Relaxed structures: BaSr3SiGe3

In BaSr3SiGe3, every Si atom was replaced by As or Sn. Each began in the structure of BaSr3SiGe3, and the atoms and the lattice relaxed within its symmetry.

BaSr3SiGe3 (Pmm2), relaxed in r2SCAN (our DFT code):
{"group": "Pmm2", "cell": {"a": 4.178, "b": 4.882, "c": 11.619}, "sites": [["Ba", "1a", 0, 0, 0.0023], ["Ge", "1a", 0, 0, 0.2996], ["Ge", "1b", 0, 0.5, 0.7884], ["Ge", "1c", 0.5, 0, 0.4375], ["Si", "1d", 0.5, 0.5, 0.9175], ["Sr", "1b", 0, 0.5, 0.5019], ["Sr", "1c", 0.5, 0, 0.7248], ["Sr", "1d", 0.5, 0.5, 0.2324]]}

BaSr3SiGe3 (Pmm2), relaxed in PBEsol (our DFT code):
{"group": "Pmm2", "cell": {"a": 4.121, "b": 4.802, "c": 11.543}, "sites": [["Ba", "1a", 0, 0, 0.0041], ["Ge", "1a", 0, 0, 0.2989], ["Ge", "1b", 0, 0.5, 0.7894], ["Ge", "1c", 0.5, 0, 0.4376], ["Si", "1d", 0.5, 0.5, 0.9187], ["Sr", "1b", 0, 0.5, 0.5027], ["Sr", "1c", 0.5, 0, 0.7241], ["Sr", "1d", 0.5, 0.5, 0.229]]}

BaSr3SiGe3 (Pmm2), relaxed in r2SCAN+SOC (our DFT code):
{"group": "Pmm2", "cell": {"a": 4.178, "b": 4.881, "c": 11.619}, "sites": [["Ba", "1a", 0, 0, 0.0024], ["Ge", "1a", 0, 0, 0.2996], ["Ge", "1b", 0, 0.5, 0.7885], ["Ge", "1c", 0.5, 0, 0.4375], ["Si", "1d", 0.5, 0.5, 0.9175], ["Sr", "1b", 0, 0.5, 0.5019], ["Sr", "1c", 0.5, 0, 0.7248], ["Sr", "1d", 0.5, 0.5, 0.2324]]}

BaSr3SiGe3 (Pmm2), relaxed in HISS (our DFT code):
{"group": "Pmm2", "cell": {"a": 4.158, "b": 4.884, "c": 11.595}, "sites": [["Ba", "1a", 0, 0, 0.0009], ["Ge", "1a", 0, 0, 0.3], ["Ge", "1b", 0, 0.5, 0.7896], ["Ge", "1c", 0.5, 0, 0.4364], ["Si", "1d", 0.5, 0.5, 0.9177], ["Sr", "1b", 0, 0.5, 0.5016], ["Sr", "1c", 0.5, 0, 0.7255], ["Sr", "1d", 0.5, 0.5, 0.2327]]}

BaSr3SiGe3 (Pmm2), relaxed in HSE06 (our DFT code):
{"group": "Pmm2", "cell": {"a": 4.176, "b": 4.882, "c": 11.633}, "sites": [["Ba", "1a", 0, 0, 0.0012], ["Ge", "1a", 0, 0, 0.2996], ["Ge", "1b", 0, 0.5, 0.7895], ["Ge", "1c", 0.5, 0, 0.4368], ["Si", "1d", 0.5, 0.5, 0.918], ["Sr", "1b", 0, 0.5, 0.5019], ["Sr", "1c", 0.5, 0, 0.7251], ["Sr", "1d", 0.5, 0.5, 0.2322]]}

BaSr3SiGe3 (Pmm2), relaxed in vdW-DF-cx (SIESTA):
{"group": "Pmm2", "cell": {"a": 4.17, "b": 4.819, "c": 11.582}, "sites": [["Ba", "1a", 0, 0, 0.0043], ["Ge", "1a", 0, 0, 0.2967], ["Ge", "1b", 0, 0.5, 0.787], ["Ge", "1c", 0.5, 0, 0.4401], ["Si", "1d", 0.5, 0.5, 0.9208], ["Sr", "1b", 0, 0.5, 0.5028], ["Sr", "1c", 0.5, 0, 0.7244], ["Sr", "1d", 0.5, 0.5, 0.2284]]}

BaSr3AsGe3 (Pmm2), relaxed in PBEsol (our DFT code):
{"group": "Pmm2", "cell": {"a": 4.147, "b": 4.785, "c": 11.553}, "sites": [["As", "1d", 0.5, 0.5, 0.9267], ["Ba", "1a", 0, 0, 0.0033], ["Ge", "1a", 0, 0, 0.2972], ["Ge", "1b", 0, 0.5, 0.7832], ["Ge", "1c", 0.5, 0, 0.4365], ["Sr", "1b", 0, 0.5, 0.5029], ["Sr", "1c", 0.5, 0, 0.7236], ["Sr", "1d", 0.5, 0.5, 0.2312]]}

BaSr3SnGe3 (Pmm2), relaxed in PBEsol (our DFT code):
{"group": "Pmm2", "cell": {"a": 4.262, "b": 4.876, "c": 11.723}, "sites": [["Ba", "1a", 0, 0, 0.0106], ["Ge", "1a", 0, 0, 0.3014], ["Ge", "1b", 0, 0.5, 0.7763], ["Ge", "1c", 0.5, 0, 0.4368], ["Sn", "1d", 0.5, 0.5, 0.9236], ["Sr", "1b", 0, 0.5, 0.4999], ["Sr", "1c", 0.5, 0, 0.7175], ["Sr", "1d", 0.5, 0.5, 0.2384]]}

BaSr3SnGe3 (Pmm2), relaxed in r2SCAN+SOC (our DFT code):
{"group": "Pmm2", "cell": {"a": 4.325, "b": 4.954, "c": 11.793}, "sites": [["Ba", "1a", 0, 0, 0.0084], ["Ge", "1a", 0, 0, 0.3019], ["Ge", "1b", 0, 0.5, 0.7762], ["Ge", "1c", 0.5, 0, 0.4368], ["Sn", "1d", 0.5, 0.5, 0.9227], ["Sr", "1b", 0, 0.5, 0.4992], ["Sr", "1c", 0.5, 0, 0.7183], ["Sr", "1d", 0.5, 0.5, 0.241]]}

BaSr3SnGe3 (Pmm2), relaxed in HISS (our DFT code):
{"group": "Pmm2", "cell": {"a": 4.314, "b": 4.966, "c": 11.747}, "sites": [["Ba", "1a", 0, 0, 0.0061], ["Ge", "1a", 0, 0, 0.3024], ["Ge", "1b", 0, 0.5, 0.7784], ["Ge", "1c", 0.5, 0, 0.4357], ["Sn", "1d", 0.5, 0.5, 0.9229], ["Sr", "1b", 0, 0.5, 0.4992], ["Sr", "1c", 0.5, 0, 0.7194], ["Sr", "1d", 0.5, 0.5, 0.2405]]}

BaSr3SnGe3 (Pmm2), relaxed in HSE06 (our DFT code):
{"group": "Pmm2", "cell": {"a": 4.332, "b": 4.965, "c": 11.781}, "sites": [["Ba", "1a", 0, 0, 0.0065], ["Ge", "1a", 0, 0, 0.3021], ["Ge", "1b", 0, 0.5, 0.778], ["Ge", "1c", 0.5, 0, 0.4359], ["Sn", "1d", 0.5, 0.5, 0.9235], ["Sr", "1b", 0, 0.5, 0.4995], ["Sr", "1c", 0.5, 0, 0.719], ["Sr", "1d", 0.5, 0.5, 0.24]]}

BaSr3SnGe3 (Pmm2), relaxed in vdW-DF-cx (SIESTA):
{"group": "Pmm2", "cell": {"a": 4.309, "b": 4.896, "c": 11.771}, "sites": [["Ba", "1a", 0, 0, 0.0109], ["Ge", "1a", 0, 0, 0.299], ["Ge", "1b", 0, 0.5, 0.7741], ["Ge", "1c", 0.5, 0, 0.4393], ["Sn", "1d", 0.5, 0.5, 0.9257], ["Sr", "1b", 0, 0.5, 0.4996], ["Sr", "1c", 0.5, 0, 0.7182], ["Sr", "1d", 0.5, 0.5, 0.2378]]}
